Relaxed structures from a DFT study of the reaction Si4H10(g) → Si2H5* + Si2H5* (dissociative adsorption) at the two atoms of one dimer (bare Si and bare Si) on otherwise Cl-covered Si(001)-2×1

They can include metastable forms and reference structures, such as a clean host or a free molecule. Learned potentials proposed many of the starting structures, and made any amorphous part.

A slab (Cl14H42Si116), relaxed in r2SCAN+rVV10 with the first 64 atoms held:
172
Lattice="15.3748 0 0 0 15.3748 0 0 0 27.5" pbc="T T F"
H 1.922 0.789 6
H 5.766 0.789 6
H 9.609 0.789 6
H 13.453 0.789 6
H 1.922 3.055 6
H 5.766 3.055 6
H 9.609 3.055 6
H 13.453 3.055 6
H 1.922 4.633 6
H 5.766 4.633 6
H 9.609 4.633 6
H 13.453 4.633 6
H 1.922 6.899 6
H 5.766 6.899 6
H 9.609 6.899 6
H 13.453 6.899 6
H 1.922 8.476 6
H 5.766 8.476 6
H 9.609 8.476 6
H 13.453 8.476 6
H 1.922 10.742 6
H 5.766 10.742 6
H 9.609 10.742 6
H 13.453 10.742 6
H 1.922 12.32 6
H 5.766 12.32 6
H 9.609 12.32 6
H 13.453 12.32 6
H 1.922 14.586 6
H 5.766 14.586 6
H 9.609 14.586 6
H 13.453 14.586 6
Si 1.922 1.922 6.968
Si 5.766 1.922 6.968
Si 9.609 1.922 6.968
Si 13.453 1.922 6.968
Si 1.922 5.766 6.968
Si 5.766 5.766 6.968
Si 9.609 5.766 6.968
Si 13.453 5.766 6.968
Si 1.922 9.609 6.968
Si 5.766 9.609 6.968
Si 9.609 9.609 6.968
Si 13.453 9.609 6.968
Si 1.922 13.453 6.968
Si 5.766 13.453 6.968
Si 9.609 13.453 6.968
Si 13.453 13.453 6.968
Si 0 1.922 8.327
Si 3.844 1.922 8.327
Si 7.687 1.922 8.327
Si 11.531 1.922 8.327
Si 0 5.766 8.327
Si 3.844 5.766 8.327
Si 7.687 5.766 8.327
Si 11.531 5.766 8.327
Si 0 9.609 8.327
Si 3.844 9.609 8.327
Si 7.687 9.609 8.327
Si 11.531 9.609 8.327
Si 0 13.453 8.327
Si 3.844 13.453 8.327
Si 7.687 13.453 8.327
Si 11.531 13.453 8.327
Si 3.874 0 9.683
Si 7.657 0 9.682
Si 11.561 0 9.682
Si 15.345 0 9.683
Si 3.876 3.845 9.687
Si 7.654 3.841 9.676
Si 11.563 3.841 9.677
Si 15.341 3.845 9.687
Si 3.879 7.687 9.687
Si 7.667 7.688 9.689
Si 11.552 7.687 9.689
Si 15.34 7.687 9.687
Si 3.877 11.53 9.687
Si 7.655 11.534 9.676
Si 11.564 11.534 9.677
Si 15.342 11.53 9.687
Si 9.608 3.838 10.943
Si 9.61 11.537 10.942
Si 1.922 0 10.964
Si 9.61 0 10.962
Si 1.921 3.844 10.964
Si 1.922 7.687 10.962
Si 9.609 7.687 10.99
Si 1.922 11.53 10.964
Si 5.766 -0.001 11.116
Si 13.453 0.001 11.116
Si 5.77 3.848 11.123
Si 13.447 3.848 11.122
Si 5.773 7.687 11.124
Si 13.446 7.688 11.124
Si 5.771 11.527 11.122
Si 13.448 11.527 11.123
Si 1.922 1.922 12.287
Si 9.61 1.924 12.273
Si 9.607 5.746 12.29
Si 1.921 5.766 12.286
Si 1.923 9.608 12.286
Si 9.613 9.629 12.289
Si 1.922 13.452 12.287
Si 9.609 13.45 12.273
Si 5.764 1.921 12.512
Si 13.452 1.923 12.514
Si 5.775 5.769 12.529
Si 13.442 5.769 12.528
Si 5.777 9.606 12.527
Si 13.444 9.606 12.529
Si 5.766 13.452 12.513
Si 13.455 13.454 12.512
Si 0.091 1.921 13.766
Si 3.752 1.922 13.768
Si 7.781 1.916 13.755
Si 11.436 1.921 13.761
Si 0.091 5.767 13.767
Si 3.751 5.765 13.766
Si 7.794 5.763 13.786
Si 11.421 5.767 13.781
Si 0.093 9.609 13.767
Si 3.753 9.608 13.766
Si 7.798 9.61 13.779
Si 11.424 9.611 13.784
Si 0.092 13.453 13.768
Si 3.753 13.453 13.766
Si 7.783 13.455 13.76
Si 11.437 13.459 13.755
Si 8.457 7.689 14.934
Si 10.771 7.689 14.943
Si 0.713 0 14.98
Si 3.131 0 14.98
Si 8.402 -0.001 14.97
Si 10.817 0.001 14.97
Si 0.71 3.844 14.978
Si 3.129 3.844 14.98
Si 8.395 3.827 14.976
Si 10.81 3.837 14.971
Si 0.71 7.688 14.982
Si 3.134 7.687 14.981
Si 0.715 11.531 14.98
Si 3.134 11.531 14.978
Si 8.41 11.539 14.97
Si 10.826 11.546 14.974
H 8.17 7.708 16.725
H 11.032 7.679 16.75
Cl 0.009 0 16.916
Cl 3.835 -0.001 16.916
Cl 11.521 0.009 16.908
Cl 0.001 3.846 16.915
Cl 3.829 3.846 16.919
Cl 7.692 3.8 16.919
Cl 11.492 3.865 16.925
Cl 3.888 7.687 16.906
Cl 15.334 7.686 16.908
Cl 0.018 11.528 16.92
Cl 3.842 11.528 16.914
Cl 7.726 11.51 16.924
Cl 11.53 11.568 16.917
Cl 7.697 15.366 16.907
Si 8.461 7.576 18.394
Si 10.718 7.805 18.41
H 8.038 6.178 18.652
H 11.13 9.203 18.691
H 13.24 5.878 18.799
H 5.928 9.495 18.765
Si 12.001 6.219 19.54
Si 7.163 9.155 19.515
H 11.201 4.996 19.786
H 7.961 10.376 19.77
H 12.367 6.839 20.84
H 6.79 8.531 20.81

A slab (Cl14H42Si116), relaxed in r2SCAN+rVV10 with the first 64 atoms held:
172
Lattice="15.3748 0 0 0 15.3748 0 0 0 27.5" pbc="T T F"
H 1.922 0.789 6
H 5.766 0.789 6
H 9.609 0.789 6
H 13.453 0.789 6
H 1.922 3.055 6
H 5.766 3.055 6
H 9.609 3.055 6
H 13.453 3.055 6
H 1.922 4.633 6
H 5.766 4.633 6
H 9.609 4.633 6
H 13.453 4.633 6
H 1.922 6.899 6
H 5.766 6.899 6
H 9.609 6.899 6
H 13.453 6.899 6
H 1.922 8.476 6
H 5.766 8.476 6
H 9.609 8.476 6
H 13.453 8.476 6
H 1.922 10.742 6
H 5.766 10.742 6
H 9.609 10.742 6
H 13.453 10.742 6
H 1.922 12.32 6
H 5.766 12.32 6
H 9.609 12.32 6
H 13.453 12.32 6
H 1.922 14.586 6
H 5.766 14.586 6
H 9.609 14.586 6
H 13.453 14.586 6
Si 1.922 1.922 6.968
Si 5.766 1.922 6.968
Si 9.609 1.922 6.968
Si 13.453 1.922 6.968
Si 1.922 5.766 6.968
Si 5.766 5.766 6.968
Si 9.609 5.766 6.968
Si 13.453 5.766 6.968
Si 1.922 9.609 6.968
Si 5.766 9.609 6.968
Si 9.609 9.609 6.968
Si 13.453 9.609 6.968
Si 1.922 13.453 6.968
Si 5.766 13.453 6.968
Si 9.609 13.453 6.968
Si 13.453 13.453 6.968
Si 0 1.922 8.327
Si 3.844 1.922 8.327
Si 7.687 1.922 8.327
Si 11.531 1.922 8.327
Si 0 5.766 8.327
Si 3.844 5.766 8.327
Si 7.687 5.766 8.327
Si 11.531 5.766 8.327
Si 0 9.609 8.327
Si 3.844 9.609 8.327
Si 7.687 9.609 8.327
Si 11.531 9.609 8.327
Si 0 13.453 8.327
Si 3.844 13.453 8.327
Si 7.687 13.453 8.327
Si 11.531 13.453 8.327
Si 3.874 0.001 9.682
Si 7.652 -0.001 9.679
Si 11.56 0 9.682
Si 15.345 -0.001 9.683
Si 3.881 3.846 9.688
Si 7.659 3.845 9.686
Si 11.561 3.843 9.682
Si 15.342 3.846 9.686
Si 3.88 7.687 9.685
Si 7.658 7.686 9.688
Si 11.554 7.686 9.687
Si 15.343 7.687 9.685
Si 3.88 11.531 9.684
Si 7.656 11.531 9.683
Si 11.562 11.533 9.679
Si 15.343 11.53 9.686
Si 1.922 0 10.963
Si 1.923 3.844 10.961
Si 9.613 3.845 10.965
Si 1.923 7.687 10.961
Si 9.608 7.68 10.978
Si 1.925 11.532 10.96
Si 9.612 11.529 10.955
Si 9.604 15.372 10.954
Si 5.764 0.003 11.116
Si 13.447 3.848 11.122
Si 5.773 3.856 11.13
Si 5.768 7.687 11.126
Si 13.447 7.685 11.118
Si 5.769 11.524 11.124
Si 13.447 11.529 11.118
Si 13.453 15.373 11.115
Si 1.922 1.922 12.285
Si 9.595 1.916 12.272
Si 1.925 5.765 12.283
Si 9.586 5.755 12.307
Si 1.927 9.611 12.281
Si 9.577 9.614 12.285
Si 1.923 13.452 12.286
Si 9.605 13.452 12.271
Si 5.769 1.925 12.513
Si 13.454 1.921 12.509
Si 5.801 5.775 12.539
Si 13.439 5.772 12.527
Si 5.789 9.606 12.528
Si 13.44 9.603 12.516
Si 5.764 13.454 12.508
Si 13.451 13.451 12.513
Si 11.429 1.908 13.737
Si 0.089 9.618 13.75
Si 0.091 1.922 13.766
Si 3.754 1.921 13.762
Si 7.779 1.936 13.771
Si 0.089 5.762 13.761
Si 3.762 5.767 13.757
Si 11.426 5.761 13.799
Si 7.803 5.863 13.827
Si 7.792 9.533 13.8
Si 3.759 9.607 13.763
Si 11.416 9.618 13.766
Si 0.091 13.454 13.765
Si 3.753 13.452 13.767
Si 7.778 13.457 13.752
Si 11.431 13.452 13.755
Si 10.537 7.698 14.822
Si 0.706 7.695 14.948
Si 8.365 11.516 14.944
Si 0.713 0 14.978
Si 3.132 0 14.978
Si 8.394 0.004 14.971
Si 0.724 3.843 14.973
Si 3.142 3.847 14.97
Si 10.804 3.809 14.963
Si 8.382 3.878 14.973
Si 3.12 7.684 14.966
Si 0.714 11.531 14.975
Si 3.133 11.526 14.976
Si 10.787 11.537 14.963
Si 10.811 15.369 14.969
Si 8.193 7.716 15.287
H 11.298 7.82 16.364
Cl 0.007 0 16.914
Cl 3.832 -0.001 16.915
Cl 7.697 0.004 16.91
Cl 11.604 3.638 16.87
Cl 0.049 3.838 16.923
Cl 3.847 3.842 16.907
Cl 7.718 3.85 16.933
Cl 3.77 7.659 16.924
Cl 15.352 7.736 16.886
Cl 0.012 11.531 16.914
Cl 3.829 11.517 16.917
Cl 11.548 11.495 16.888
Cl 7.651 11.589 16.884
Cl 11.519 15.332 16.904
H 9.983 5.961 17.156
Si 10.699 7.14 17.692
H 6.326 8.979 17.888
H 13.559 5.69 18.213
H 6.857 6.651 18.407
H 9.624 9.996 18.487
Si 7.036 8.067 18.809
Si 12.6 6.548 18.935
Si 9.314 8.604 18.885
H 13.248 7.788 19.426
H 12.009 5.812 20.084
H 6.497 8.248 20.185
H 9.844 8.409 20.269

A slab (Cl14H42Si116), relaxed in r2SCAN+rVV10 with the first 64 atoms held:
172
Lattice="15.3748 0 0 0 15.3748 0 0 0 27.5" pbc="T T F"
H 1.922 0.789 6
H 5.766 0.789 6
H 9.609 0.789 6
H 13.453 0.789 6
H 1.922 3.055 6
H 5.766 3.055 6
H 9.609 3.055 6
H 13.453 3.055 6
H 1.922 4.633 6
H 5.766 4.633 6
H 9.609 4.633 6
H 13.453 4.633 6
H 1.922 6.899 6
H 5.766 6.899 6
H 9.609 6.899 6
H 13.453 6.899 6
H 1.922 8.476 6
H 5.766 8.476 6
H 9.609 8.476 6
H 13.453 8.476 6
H 1.922 10.742 6
H 5.766 10.742 6
H 9.609 10.742 6
H 13.453 10.742 6
H 1.922 12.32 6
H 5.766 12.32 6
H 9.609 12.32 6
H 13.453 12.32 6
H 1.922 14.586 6
H 5.766 14.586 6
H 9.609 14.586 6
H 13.453 14.586 6
Si 1.922 1.922 6.968
Si 5.766 1.922 6.968
Si 9.609 1.922 6.968
Si 13.453 1.922 6.968
Si 1.922 5.766 6.968
Si 5.766 5.766 6.968
Si 9.609 5.766 6.968
Si 13.453 5.766 6.968
Si 1.922 9.609 6.968
Si 5.766 9.609 6.968
Si 9.609 9.609 6.968
Si 13.453 9.609 6.968
Si 1.922 13.453 6.968
Si 5.766 13.453 6.968
Si 9.609 13.453 6.968
Si 13.453 13.453 6.968
Si 0 1.922 8.327
Si 3.844 1.922 8.327
Si 7.687 1.922 8.327
Si 11.531 1.922 8.327
Si 0 5.766 8.327
Si 3.844 5.766 8.327
Si 7.687 5.766 8.327
Si 11.531 5.766 8.327
Si 0 9.609 8.327
Si 3.844 9.609 8.327
Si 7.687 9.609 8.327
Si 11.531 9.609 8.327
Si 0 13.453 8.327
Si 3.844 13.453 8.327
Si 7.687 13.453 8.327
Si 11.531 13.453 8.327
Si 3.872 0.002 9.681
Si 11.561 0.001 9.681
Si 15.343 -0.002 9.684
Si 3.882 3.846 9.688
Si 7.658 3.844 9.684
Si 11.563 3.843 9.681
Si 15.344 3.846 9.686
Si 3.879 7.686 9.685
Si 7.658 7.686 9.689
Si 11.553 7.687 9.687
Si 15.342 7.688 9.686
Si 3.879 11.53 9.684
Si 7.656 11.532 9.682
Si 11.563 11.532 9.679
Si 15.342 11.53 9.686
Si 7.653 15.373 9.679
Si 1.921 0.001 10.963
Si 1.924 3.846 10.963
Si 9.613 3.842 10.96
Si 1.923 7.688 10.961
Si 9.608 7.68 10.979
Si 1.924 11.534 10.96
Si 9.612 11.529 10.954
Si 9.606 15.371 10.953
Si 5.762 0.005 11.114
Si 13.449 3.848 11.122
Si 5.774 3.856 11.129
Si 5.766 7.686 11.125
Si 13.445 7.687 11.12
Si 5.769 11.524 11.123
Si 13.447 11.528 11.121
Si 13.45 15.37 11.117
Si 1.922 1.923 12.285
Si 9.595 1.916 12.271
Si 1.927 5.768 12.286
Si 9.59 5.75 12.301
Si 1.925 9.612 12.281
Si 9.574 9.615 12.286
Si 1.922 13.454 12.286
Si 9.61 13.451 12.271
Si 5.77 1.926 12.513
Si 13.455 1.92 12.509
Si 5.804 5.774 12.538
Si 13.444 5.772 12.527
Si 5.787 9.605 12.527
Si 13.437 9.604 12.522
Si 13.444 13.448 12.52
Si 5.758 13.456 12.503
Si 11.429 1.904 13.735
Si 7.776 13.462 13.735
Si 0.092 1.923 13.766
Si 3.755 1.922 13.762
Si 7.779 1.938 13.771
Si 0.094 5.766 13.767
Si 3.767 5.77 13.758
Si 11.429 5.756 13.791
Si 7.809 5.861 13.823
Si 7.789 9.525 13.8
Si 0.089 9.613 13.754
Si 3.758 9.612 13.761
Si 11.409 9.623 13.772
Si 11.425 13.44 13.772
Si 0.088 13.455 13.762
Si 3.751 13.453 13.769
Si 10.538 7.693 14.808
Si 8.331 11.522 14.932
Si 0.712 0 14.978
Si 3.131 0.002 14.978
Si 8.391 0.003 14.967
Si 0.728 3.844 14.974
Si 3.145 3.849 14.969
Si 10.811 3.806 14.959
Si 8.388 3.879 14.975
Si 0.72 7.696 14.96
Si 3.139 7.69 14.971
Si 0.705 11.532 14.97
Si 3.123 11.529 14.978
Si 10.755 11.528 14.986
Si 10.808 15.368 14.97
Si 8.197 7.707 15.29
H 11.348 7.806 16.335
Cl 7.513 11.654 16.829
Cl 0.005 0 16.914
Cl 3.831 0.003 16.916
Cl 7.692 0.013 16.906
Cl 11.628 3.621 16.859
Cl 0.058 3.836 16.926
Cl 3.851 3.85 16.906
Cl 7.729 3.868 16.939
Cl 3.852 7.692 16.908
Cl 15.365 7.731 16.899
Cl 3.783 11.528 16.931
Cl 11.463 11.45 16.932
Cl 15.361 11.533 16.903
Cl 11.513 15.327 16.907
H 10.056 5.932 17.112
Si 10.754 7.117 17.657
H 8.923 9.709 17.942
H 13.582 5.649 18.273
H 6.61 6.906 18.346
Si 9.3 8.555 18.782
Si 12.621 6.536 18.954
H 13.272 7.778 19.435
Si 7.497 7.234 19.484
H 10.074 9.037 19.961
H 11.993 5.832 20.105
H 8.047 5.981 20.064
H 6.738 7.955 20.536
